Relaxed structures from a DFT study of CHCHCC adsorbed on Ru(10-15)

They can include metastable forms and reference structures, such as a clean host or a free molecule. Learned potentials proposed many of the starting structures, and made any amorphous part.

A slab (C4H2Ru80), relaxed in rev-vdW-DF2 with the first 40 atoms held:
86
Lattice="12.5651 0 0 -1.1695 10.7792 0 0 0 22.5" pbc="T T F"
Ru 6.883 0.747 6
Ru 6.591 3.442 6
Ru 6.299 6.136 6
Ru 6.006 8.831 6
Ru 0.308 0.034 6.134
Ru 0.016 2.728 6.134
Ru -0.276 5.423 6.134
Ru -0.569 8.118 6.134
Ru 4.544 1.856 6.804
Ru 4.252 4.551 6.804
Ru 3.96 7.246 6.804
Ru 3.667 9.941 6.804
Ru 10.535 1.143 6.937
Ru 10.242 3.838 6.937
Ru 9.95 6.533 6.937
Ru 9.657 9.227 6.937
Ru 2.498 0.271 7.607
Ru 2.205 2.966 7.607
Ru 1.913 5.661 7.607
Ru 1.621 8.355 7.607
Ru 8.196 2.252 7.741
Ru 7.903 4.947 7.741
Ru 7.611 7.642 7.741
Ru 7.318 10.337 7.741
Ru 0.159 1.381 8.411
Ru -0.134 4.075 8.411
Ru -0.426 6.77 8.411
Ru -0.718 9.465 8.411
Ru 6.149 0.667 8.544
Ru 5.857 3.362 8.544
Ru 5.564 6.057 8.544
Ru 5.272 8.752 8.544
Ru 10.385 2.49 9.214
Ru 10.092 5.185 9.214
Ru 9.8 7.88 9.214
Ru 9.508 10.574 9.214
Ru 3.81 1.777 9.348
Ru 3.518 4.471 9.348
Ru 3.225 7.166 9.348
Ru 2.933 9.861 9.348
Ru 8.344 0.908 10.006
Ru 8.053 3.603 10.017
Ru 7.743 6.288 9.995
Ru 7.476 8.99 10.023
Ru 1.759 0.204 10.109
Ru 1.475 2.882 10.12
Ru 1.181 5.587 10.116
Ru 0.888 8.278 10.112
Ru 5.998 2.006 10.796
Ru 5.704 4.711 10.801
Ru 5.419 7.399 10.801
Ru 5.117 10.107 10.797
Ru 11.964 1.303 10.934
Ru 11.408 6.674 10.935
Ru 11.664 3.992 10.951
Ru 11.116 9.378 10.956
Ru 3.924 0.429 11.639
Ru 3.631 3.117 11.639
Ru 3.337 5.811 11.638
Ru 3.054 8.508 11.641
Ru 9.622 2.407 11.738
Ru 9.037 7.845 11.739
Ru 8.747 10.502 11.735
Ru 9.357 5.064 11.777
Ru 1.571 1.537 12.334
Ru 1.278 4.231 12.327
Ru 1.004 6.944 12.341
Ru 0.758 9.649 12.309
Ru 7.553 0.82 12.471
Ru 7.226 3.473 12.482
Ru 6.641 8.941 12.476
Ru 6.899 6.194 12.59
Ru 11.886 2.648 13.092
Ru 11.659 5.322 13.106
Ru 11.009 10.673 13.139
Ru 5.303 1.931 13.233
Ru 4.998 4.621 13.24
Ru 4.709 7.332 13.235
Ru 11.413 8.053 13.169
Ru 4.426 10.029 13.232
C 8.792 6.35 13.258
C 9.451 7.456 13.771
C 10.555 9.462 14.713
C 9.908 8.21 14.883
H 10.999 9.872 15.636
H 9.914 7.721 15.867

A slab (C4H2Ru80), relaxed in rev-vdW-DF2 with the first 40 atoms held:
86
Lattice="12.5651 0 0 -1.1695 10.7792 0 0 0 22.5" pbc="T T F"
Ru 6.883 0.747 6
Ru 6.591 3.442 6
Ru 6.299 6.136 6
Ru 6.006 8.831 6
Ru 0.308 0.034 6.134
Ru 0.016 2.728 6.134
Ru -0.276 5.423 6.134
Ru -0.569 8.118 6.134
Ru 4.544 1.856 6.804
Ru 4.252 4.551 6.804
Ru 3.96 7.246 6.804
Ru 3.667 9.941 6.804
Ru 10.535 1.143 6.937
Ru 10.242 3.838 6.937
Ru 9.95 6.533 6.937
Ru 9.657 9.227 6.937
Ru 2.498 0.271 7.607
Ru 2.205 2.966 7.607
Ru 1.913 5.661 7.607
Ru 1.621 8.355 7.607
Ru 8.196 2.252 7.741
Ru 7.903 4.947 7.741
Ru 7.611 7.642 7.741
Ru 7.318 10.337 7.741
Ru 0.159 1.381 8.411
Ru -0.134 4.075 8.411
Ru -0.426 6.77 8.411
Ru -0.718 9.465 8.411
Ru 6.149 0.667 8.544
Ru 5.857 3.362 8.544
Ru 5.564 6.057 8.544
Ru 5.272 8.752 8.544
Ru 10.385 2.49 9.214
Ru 10.092 5.185 9.214
Ru 9.8 7.88 9.214
Ru 9.508 10.574 9.214
Ru 3.81 1.777 9.348
Ru 3.518 4.471 9.348
Ru 3.225 7.166 9.348
Ru 2.933 9.861 9.348
Ru 8.342 0.906 10.02
Ru 8.026 3.598 9.984
Ru 7.759 6.295 10.02
Ru 7.472 8.99 10.006
Ru 1.77 0.188 10.112
Ru 1.477 2.888 10.128
Ru 1.184 5.58 10.128
Ru 0.89 8.279 10.111
Ru 6.003 2.019 10.801
Ru 5.71 4.703 10.801
Ru 5.411 7.415 10.796
Ru 5.125 10.091 10.795
Ru 11.977 1.311 10.944
Ru 11.682 3.993 10.926
Ru 11.395 6.678 10.943
Ru 11.083 9.382 10.951
Ru 3.929 0.419 11.642
Ru 3.629 3.126 11.64
Ru 3.34 5.811 11.645
Ru 3.048 8.515 11.637
Ru 9.638 2.345 11.733
Ru 9.332 5.166 11.734
Ru 9.042 7.793 11.736
Ru 8.75 10.496 11.734
Ru 1.639 1.495 12.311
Ru 1.304 4.231 12.343
Ru 1.047 6.973 12.311
Ru 0.675 9.616 12.331
Ru 7.526 0.784 12.479
Ru 6.933 6.241 12.476
Ru 6.679 8.906 12.473
Ru 7.222 3.51 12.601
Ru 11.32 8.022 13.09
Ru 11.023 10.762 13.09
Ru 5.302 1.936 13.233
Ru 11.91 2.625 13.171
C 9.108 3.714 13.218
Ru 5.01 4.639 13.237
Ru 11.611 5.38 13.172
Ru 4.717 7.331 13.231
Ru 4.43 10.018 13.232
C 10.316 3.844 13.883
C -0.027 4.087 14.566
C 11.181 3.936 15.018
H 0.809 4.172 15.263
H 10.861 3.893 16.067

A slab (C4H2Ru80), relaxed in rev-vdW-DF2 with the first 40 atoms held:
86
Lattice="12.5651 0 0 -1.1695 10.7792 0 0 0 22.5" pbc="T T F"
Ru 6.883 0.747 6
Ru 6.591 3.442 6
Ru 6.299 6.136 6
Ru 6.006 8.831 6
Ru 0.308 0.034 6.134
Ru 0.016 2.728 6.134
Ru -0.276 5.423 6.134
Ru -0.569 8.118 6.134
Ru 4.544 1.856 6.804
Ru 4.252 4.551 6.804
Ru 3.96 7.246 6.804
Ru 3.667 9.941 6.804
Ru 10.535 1.143 6.937
Ru 10.242 3.838 6.937
Ru 9.95 6.533 6.937
Ru 9.657 9.227 6.937
Ru 2.498 0.271 7.607
Ru 2.205 2.966 7.607
Ru 1.913 5.661 7.607
Ru 1.621 8.355 7.607
Ru 8.196 2.252 7.741
Ru 7.903 4.947 7.741
Ru 7.611 7.642 7.741
Ru 7.318 10.337 7.741
Ru 0.159 1.381 8.411
Ru -0.134 4.075 8.411
Ru -0.426 6.77 8.411
Ru -0.718 9.465 8.411
Ru 6.149 0.667 8.544
Ru 5.857 3.362 8.544
Ru 5.564 6.057 8.544
Ru 5.272 8.752 8.544
Ru 10.385 2.49 9.214
Ru 10.092 5.185 9.214
Ru 9.8 7.88 9.214
Ru 9.508 10.574 9.214
Ru 3.81 1.777 9.348
Ru 3.518 4.471 9.348
Ru 3.225 7.166 9.348
Ru 2.933 9.861 9.348
Ru 8.332 0.918 10.006
Ru 8.052 3.604 10.012
Ru 7.774 6.306 10.025
Ru 7.476 8.979 10.024
Ru 1.763 0.191 10.12
Ru 1.476 2.885 10.118
Ru 1.172 5.582 10.118
Ru 0.885 8.269 10.119
Ru 5.998 2.014 10.799
Ru 5.706 4.709 10.805
Ru 5.412 7.403 10.801
Ru 5.12 10.097 10.805
Ru 11.977 1.303 10.917
Ru 11.681 3.982 10.947
Ru 11.101 9.374 10.938
Ru 11.379 6.687 10.957
Ru 3.912 0.431 11.642
Ru 3.633 3.122 11.636
Ru 3.336 5.816 11.633
Ru 3.043 8.503 11.638
Ru 9.333 5.094 11.746
Ru 8.699 10.504 11.72
Ru 9.614 2.412 11.818
Ru 9.001 7.817 11.893
Ru 1.574 1.536 12.338
Ru 1.323 4.252 12.326
Ru 1.003 6.897 12.343
Ru 0.733 9.614 12.338
Ru 7.497 0.817 12.487
Ru 7.233 3.524 12.483
Ru 6.943 6.191 12.485
Ru 6.628 8.893 12.486
Ru 11.877 2.666 13.126
Ru 11.625 5.314 13.09
Ru 11.302 8.063 13.084
Ru 11.073 10.719 13.098
Ru 5.287 1.946 13.233
Ru 5.003 4.633 13.236
Ru 4.704 7.324 13.235
Ru 4.393 10.024 13.231
C 10.387 1.292 13.444
C 9.011 10.737 13.753
C 9.399 8.265 13.953
C 9.472 9.616 14.499
H 9.236 7.473 14.701
H 9.687 9.742 15.569

A slab (C4H2Ru80), relaxed in rev-vdW-DF2 with the first 40 atoms held:
86
Lattice="12.5651 0 0 -1.1695 10.7792 0 0 0 22.5" pbc="T T F"
Ru 6.883 0.747 6
Ru 6.591 3.442 6
Ru 6.299 6.136 6
Ru 6.006 8.831 6
Ru 0.308 0.034 6.134
Ru 0.016 2.728 6.134
Ru -0.276 5.423 6.134
Ru -0.569 8.118 6.134
Ru 4.544 1.856 6.804
Ru 4.252 4.551 6.804
Ru 3.96 7.246 6.804
Ru 3.667 9.941 6.804
Ru 10.535 1.143 6.937
Ru 10.242 3.838 6.937
Ru 9.95 6.533 6.937
Ru 9.657 9.227 6.937
Ru 2.498 0.271 7.607
Ru 2.205 2.966 7.607
Ru 1.913 5.661 7.607
Ru 1.621 8.355 7.607
Ru 8.196 2.252 7.741
Ru 7.903 4.947 7.741
Ru 7.611 7.642 7.741
Ru 7.318 10.337 7.741
Ru 0.159 1.381 8.411
Ru -0.134 4.075 8.411
Ru -0.426 6.77 8.411
Ru -0.718 9.465 8.411
Ru 6.149 0.667 8.544
Ru 5.857 3.362 8.544
Ru 5.564 6.057 8.544
Ru 5.272 8.752 8.544
Ru 10.385 2.49 9.214
Ru 10.092 5.185 9.214
Ru 9.8 7.88 9.214
Ru 9.508 10.574 9.214
Ru 3.81 1.777 9.348
Ru 3.518 4.471 9.348
Ru 3.225 7.166 9.348
Ru 2.933 9.861 9.348
Ru 8.339 0.886 10.015
Ru 8.02 3.612 9.989
Ru 7.761 6.291 10.017
Ru 7.469 8.986 10.014
Ru 1.765 0.186 10.123
Ru 1.47 2.88 10.123
Ru 1.184 5.578 10.111
Ru 0.884 8.279 10.116
Ru 6.015 2.017 10.82
Ru 5.708 4.71 10.802
Ru 5.408 7.409 10.808
Ru 5.116 10.097 10.8
Ru 11.978 1.304 10.943
Ru 11.703 4.014 10.934
Ru 11.37 6.684 10.954
Ru 11.089 9.391 10.956
Ru 3.922 0.425 11.646
Ru 3.63 3.121 11.643
Ru 3.336 5.821 11.639
Ru 3.047 8.513 11.643
Ru 9.616 2.377 11.665
Ru 9.042 7.777 11.738
Ru 9.352 5.122 11.803
Ru 8.712 10.473 11.796
Ru 1.32 4.241 12.334
Ru 0.986 6.925 12.327
Ru 0.718 9.601 12.34
Ru 1.588 1.517 12.353
Ru 7.554 0.812 12.527
Ru 6.929 6.245 12.487
Ru 6.659 8.88 12.479
Ru 7.21 3.514 12.591
Ru 11.906 2.68 13.067
Ru 11.649 5.373 13.112
Ru 11.324 8.04 13.098
Ru 10.945 10.758 13.102
Ru 5.274 1.944 13.241
Ru 5 4.643 13.241
Ru 4.706 7.33 13.24
Ru 4.421 10.018 13.233
C 9.124 3.69 13.251
C 9.945 2.622 13.746
C 10.184 0.123 13.944
C 9.485 1.343 14.259
H 8.733 10.055 14.589
H 8.719 1.336 15.054

A slab (C4H2Ru80), relaxed in rev-vdW-DF2 with the first 40 atoms held:
86
Lattice="12.5651 0 0 -1.1695 10.7792 0 0 0 22.5" pbc="T T F"
Ru 6.883 0.747 6
Ru 6.591 3.442 6
Ru 6.299 6.136 6
Ru 6.006 8.831 6
Ru 0.308 0.034 6.134
Ru 0.016 2.728 6.134
Ru -0.276 5.423 6.134
Ru -0.569 8.118 6.134
Ru 4.544 1.856 6.804
Ru 4.252 4.551 6.804
Ru 3.96 7.246 6.804
Ru 3.667 9.941 6.804
Ru 10.535 1.143 6.937
Ru 10.242 3.838 6.937
Ru 9.95 6.533 6.937
Ru 9.657 9.227 6.937
Ru 2.498 0.271 7.607
Ru 2.205 2.966 7.607
Ru 1.913 5.661 7.607
Ru 1.621 8.355 7.607
Ru 8.196 2.252 7.741
Ru 7.903 4.947 7.741
Ru 7.611 7.642 7.741
Ru 7.318 10.337 7.741
Ru 0.159 1.381 8.411
Ru -0.134 4.075 8.411
Ru -0.426 6.77 8.411
Ru -0.718 9.465 8.411
Ru 6.149 0.667 8.544
Ru 5.857 3.362 8.544
Ru 5.564 6.057 8.544
Ru 5.272 8.752 8.544
Ru 10.385 2.49 9.214
Ru 10.092 5.185 9.214
Ru 9.8 7.88 9.214
Ru 9.508 10.574 9.214
Ru 3.81 1.777 9.348
Ru 3.518 4.471 9.348
Ru 3.225 7.166 9.348
Ru 2.933 9.861 9.348
Ru 8.337 0.909 9.986
Ru 8.041 3.602 10.02
Ru 7.77 6.295 9.995
Ru 7.466 8.994 10.01
Ru 1.765 0.18 10.119
Ru 1.471 2.886 10.128
Ru 1.177 5.577 10.107
Ru 0.891 8.273 10.124
Ru 5.991 2.003 10.813
Ru 5.698 4.724 10.809
Ru 5.425 7.398 10.794
Ru 5.126 10.106 10.797
Ru 11.948 1.299 10.923
Ru 11.679 4.007 10.92
Ru 11.383 6.683 10.931
Ru 11.093 9.377 10.93
Ru 3.908 0.417 11.65
Ru 3.655 3.129 11.61
Ru 3.321 5.825 11.638
Ru 3.05 8.513 11.649
Ru 9.58 2.412 11.747
Ru 9.329 5.099 11.743
Ru 9.037 7.801 11.75
Ru 8.736 10.496 11.751
Ru 0.982 6.904 12.331
Ru 0.71 9.569 12.329
Ru 1.545 1.473 12.39
Ru 1.263 4.219 12.425
Ru 7.604 0.796 12.469
Ru 7.246 3.522 12.487
Ru 7.045 6.259 12.455
Ru 6.665 8.906 12.477
Ru 11.722 2.663 13.106
Ru 11.572 5.342 13.083
Ru 11.297 8.028 13.077
Ru 10.926 10.645 13.109
Ru 4.743 7.303 13.219
Ru 4.437 10.069 13.226
Ru 5.282 1.924 13.275
Ru 5 4.695 13.27
C 3.738 3.227 13.704
C 2.33 3.047 13.834
C 0.384 1.596 14.323
C 1.744 1.961 14.568
H 0.023 0.737 14.977
H 2.375 1.367 15.242
